Relaxed structures: P63/mmc Ti2InN(0001) on F-43m BeTe(110)

11 cells of Ti2InN(0001) on 4 of BeTe(110), with [5-4-10] along [1-10]; the film is strained by +3.6% and −2.8% in the plane and −0.1% along its normal. The learned potential PET-MAD placed the film on the substrate, for up to three pairs of terminations. DFT then relaxed up to 6 Å on each side of the interface, with the rest of the substrate held and the rest of the film rigid, and the same atoms of each slab alone.

The interface (40 Be, 22 In, 22 N, 40 Te and 44 Ti atoms), relaxed in r2SCAN+rVV10:
168
Lattice="7.983 0 0 0 11.2897 0 0 0 46.08" pbc="T T F"
Te 0.005 1.301 7.117
Te 3.997 1.301 7.117
Te 0.005 6.946 7.117
Te 3.997 6.946 7.117
Be 2.001 2.413 7.758
Be 5.992 2.413 7.758
Be 2.001 8.058 7.758
Be 5.992 8.058 7.758
Be 0.002 0.013 9.199
Be 3.994 0.013 9.199
Be 0.002 5.658 9.199
Be 3.994 5.658 9.199
Te 1.998 4.237 9.281
Te 5.99 4.237 9.281
Te 1.998 9.882 9.281
Te 5.99 9.882 9.281
Te 0.002 1.399 11.246
Te 3.993 1.399 11.246
Te 0.002 7.044 11.246
Te 3.993 7.044 11.246
Be 1.998 2.812 11.272
Be 5.989 2.812 11.272
Be 1.998 8.457 11.272
Be 5.989 8.457 11.272
Be 0 0 13.242
Be 3.991 0 13.242
Te 1.996 4.234 13.242
Te 5.987 4.234 13.242
Be 0 5.645 13.242
Be 3.991 5.645 13.242
Te 1.996 9.879 13.242
Te 5.987 9.879 13.242
Te 0 1.411 15.238
Te 3.991 1.411 15.238
Be 1.996 2.822 15.238
Be 5.987 2.822 15.238
Te 0 7.056 15.238
Te 3.991 7.056 15.238
Be 1.996 8.467 15.238
Be 5.987 8.467 15.238
Be 0 0 17.234
Be 3.991 0 17.234
Te 1.996 4.234 17.234
Te 5.987 4.234 17.234
Be 0 5.645 17.234
Be 3.991 5.645 17.234
Te 1.996 9.879 17.234
Te 5.987 9.879 17.234
Te 0 1.411 19.229
Te 3.991 1.411 19.229
Be 1.996 2.822 19.229
Be 5.987 2.822 19.229
Te 0 7.056 19.229
Te 3.991 7.056 19.229
Be 1.996 8.467 19.229
Be 5.987 8.467 19.229
Te 1.999 4.297 21.205
Te 6.008 4.258 21.235
Be 0.009 5.682 21.237
Te 2.003 9.822 21.226
Te 5.965 9.921 21.186
Be 0.023 11.238 21.179
Be 3.938 11.268 21.188
Be 4.021 5.675 21.267
Te 0.015 1.356 23.133
Te 3.884 1.449 23.107
Be 5.958 2.675 23.055
Be 6.034 8.516 23.119
Be 1.889 2.894 23.152
Te 0.003 7.119 23.213
Be 2.07 8.435 23.245
Te 4.087 7.042 23.331
Te 2.364 10.025 25.228
Te 1.344 4.262 25.255
Te 6.307 9.662 25.304
Be 0.382 0.54 25.393
Te 5.78 3.304 25.372
Be 3.756 0.905 25.473
Be 4.933 6.171 25.479
Be 7.322 6.378 25.467
Ti 7.931 2.776 27.317
Ti 2.116 0.724 27.408
Ti 2.953 3.797 27.373
Ti 5.789 4.983 27.423
Ti 6.451 7.836 27.396
Ti 4.335 10.031 27.357
Ti 5.006 1.754 27.469
Ti 0.712 5.895 27.486
Ti 3.55 6.879 27.515
Ti 1.372 8.854 27.491
Ti 7.19 11.028 27.491
N 6.742 1.437 28.527
N 1.676 2.444 28.463
N 4.6 3.479 28.547
N 7.499 4.503 28.491
N 2.419 5.469 28.527
N 3.108 8.647 28.518
N 0.915 10.629 28.52
N 3.815 0.379 28.582
N 5.262 6.57 28.611
N 0.166 7.559 28.587
N 5.984 9.605 28.553
Ti 5.53 0.046 29.64
Ti 0.467 1.097 29.617
Ti 3.347 2.099 29.636
Ti 6.299 3.138 29.613
Ti 1.197 4.116 29.602
Ti 4.794 8.29 29.632
Ti 7.699 9.284 29.64
Ti 2.617 10.32 29.622
Ti 4.089 5.151 29.653
Ti 6.999 6.2 29.659
Ti 1.918 7.218 29.652
In 2.188 0.743 32.011
In 5.091 1.77 32.011
In 0.011 2.796 32.011
In 2.914 3.822 32.011
In 5.817 4.849 32.011
In 0.737 5.875 32.011
In 3.64 6.901 32.011
In 6.543 7.928 32.011
In 1.462 8.954 32.011
In 4.365 9.98 32.011
In 7.268 11.007 32.011
Ti 5.568 0.061 34.364
Ti 0.488 1.087 34.364
Ti 3.391 2.114 34.364
Ti 6.293 3.14 34.364
Ti 1.213 4.166 34.364
Ti 4.116 5.192 34.364
Ti 7.019 6.219 34.364
Ti 1.939 7.245 34.364
Ti 4.842 8.271 34.364
Ti 7.745 9.298 34.364
Ti 2.665 10.324 34.364
N 3.865 0.401 35.462
N 6.768 1.427 35.462
N 1.688 2.453 35.462
N 4.591 3.48 35.462
N 7.494 4.506 35.462
N 2.414 5.532 35.462
N 5.317 6.559 35.462
N 0.237 7.585 35.462
N 3.14 8.611 35.462
N 6.043 9.638 35.462
N 0.963 10.664 35.462
Ti 2.167 0.744 36.561
Ti 5.07 1.77 36.561
Ti 7.973 2.797 36.561
Ti 2.893 3.823 36.561
Ti 5.796 4.849 36.561
Ti 0.716 5.876 36.561
Ti 3.619 6.902 36.561
Ti 6.522 7.928 36.561
Ti 1.442 8.955 36.561
Ti 4.345 9.981 36.561
Ti 7.247 11.007 36.561
In 5.569 0.066 39.023
In 0.489 1.092 39.023
In 3.392 2.119 39.023
In 6.295 3.145 39.023
In 1.215 4.171 39.023
In 4.118 5.198 39.023
In 7.021 6.224 39.023
In 1.94 7.25 39.023
In 4.843 8.277 39.023
In 7.746 9.303 39.023
In 2.666 10.329 39.023

The strained slab of P63/mmc Ti2InN(0001) alone (22 In, 22 N and 44 Ti atoms), relaxed in r2SCAN+rVV10:
88
Lattice="7.983 0 0 0 11.2897 0 0 0 25.6" pbc="T T F"
Ti 2.13 0.79 6.984
Ti 5.033 1.816 6.985
Ti 7.936 2.842 6.985
Ti 2.856 3.869 6.985
Ti 5.759 4.896 6.985
Ti 0.678 5.922 6.985
Ti 3.581 6.948 6.985
Ti 6.484 7.974 6.985
Ti 1.404 9.001 6.985
Ti 4.307 10.028 6.985
Ti 7.21 11.054 6.984
N 3.826 0.438 8.073
N 6.729 1.465 8.073
N 1.649 2.491 8.073
N 4.552 3.517 8.073
N 7.455 4.544 8.073
N 2.375 5.57 8.073
N 5.278 6.596 8.073
N 0.198 7.623 8.073
N 3.101 8.649 8.073
N 6.004 9.675 8.073
N 0.923 10.702 8.073
Ti 5.524 0.093 9.178
Ti 0.444 1.119 9.178
Ti 3.347 2.145 9.178
Ti 6.249 3.172 9.178
Ti 1.169 4.198 9.178
Ti 4.072 5.224 9.178
Ti 6.975 6.25 9.178
Ti 1.895 7.277 9.178
Ti 4.798 8.303 9.178
Ti 7.701 9.33 9.178
Ti 2.621 10.356 9.178
In 2.166 0.789 11.56
In 5.069 1.816 11.56
In 7.972 2.842 11.56
In 2.892 3.869 11.56
In 5.794 4.895 11.56
In 0.714 5.921 11.56
In 3.617 6.947 11.56
In 6.52 7.974 11.56
In 1.44 9 11.56
In 4.343 10.027 11.56
In 7.246 11.053 11.56
Ti 5.545 0.107 13.913
Ti 0.465 1.133 13.913
Ti 3.368 2.16 13.913
Ti 6.271 3.186 13.913
Ti 1.191 4.213 13.913
Ti 4.094 5.239 13.913
Ti 6.997 6.265 13.913
Ti 1.917 7.292 13.913
Ti 4.82 8.318 13.913
Ti 7.723 9.344 13.913
Ti 2.642 10.37 13.913
N 3.843 0.447 15.011
N 6.746 1.473 15.011
N 1.666 2.5 15.011
N 4.569 3.526 15.011
N 7.472 4.552 15.011
N 2.392 5.579 15.011
N 5.295 6.605 15.011
N 0.214 7.631 15.011
N 3.117 8.658 15.011
N 6.02 9.684 15.011
N 0.94 10.71 15.011
Ti 2.145 0.79 16.11
Ti 5.048 1.817 16.11
Ti 7.951 2.843 16.11
Ti 2.871 3.869 16.11
Ti 5.774 4.896 16.11
Ti 0.693 5.922 16.11
Ti 3.596 6.948 16.11
Ti 6.499 7.975 16.11
Ti 1.419 9.001 16.11
Ti 4.322 10.027 16.11
Ti 7.225 11.054 16.11
In 5.547 0.112 18.572
In 0.467 1.139 18.572
In 3.369 2.165 18.572
In 6.272 3.191 18.572
In 1.192 4.218 18.572
In 4.095 5.244 18.572
In 6.998 6.27 18.572
In 1.918 7.297 18.572
In 4.821 8.323 18.572
In 7.724 9.349 18.572
In 2.644 10.376 18.572
